Relaxed structures from a DFT study of gaseous Nb(O)Me2; name: dimethyloxoniobium

They can include metastable forms and fragments. An ion may have rearranged or come apart. Learned potentials proposed many of the starting structures.

The neutral form of Nb(O)Me2 (2 C, 6 H, 1 Nb and 1 O atoms, doublet), relaxed in ωB97X-D3(BJ):
10
pbc="F F F"
Nb -0.452 -0.807 -0.033
O -0.939 -1.65 1.342
C 1.697 -0.703 -0.102
H 2.199 -0.949 0.834
H 2.061 0.268 -0.456
H 1.995 -1.459 -0.851
C -1.482 1.081 -0.137
H -1.975 1.388 0.787
H -0.836 1.895 -0.483
H -2.267 0.936 -0.901

The cation of Nb(O)Me2 (2 C, 6 H, 1 Nb and 1 O atoms, charge +1, singlet), relaxed in ωB97X-D3(BJ):
10
pbc="F F F"
Nb -0.51 -0.918 0.277
O -0.484 -0.839 1.926
C 1.515 -0.744 -0.199
H 2.142 -1.403 0.408
H 1.81 0.292 0.015
H 1.662 -0.943 -1.268
C -1.424 0.891 -0.226
H -2.367 1.024 0.312
H -0.755 1.71 0.067
H -1.589 0.93 -1.311

The anion of Nb(O)Me2 (2 C, 6 H, 1 Nb and 1 O atoms, charge -1, triplet), relaxed in ωB97X-D3(BJ):
10
pbc="F F F"
Nb -0.292 -0.508 0.644
O -0.869 -1.511 1.937
C 1.804 -0.801 -0.191
H 2.314 -1.638 0.305
H 2.443 0.087 -0.056
H 1.801 -1.023 -1.271
C -1.617 1.127 -0.225
H -2.604 1.134 0.256
H -1.19 2.134 -0.094
H -1.79 0.998 -1.306
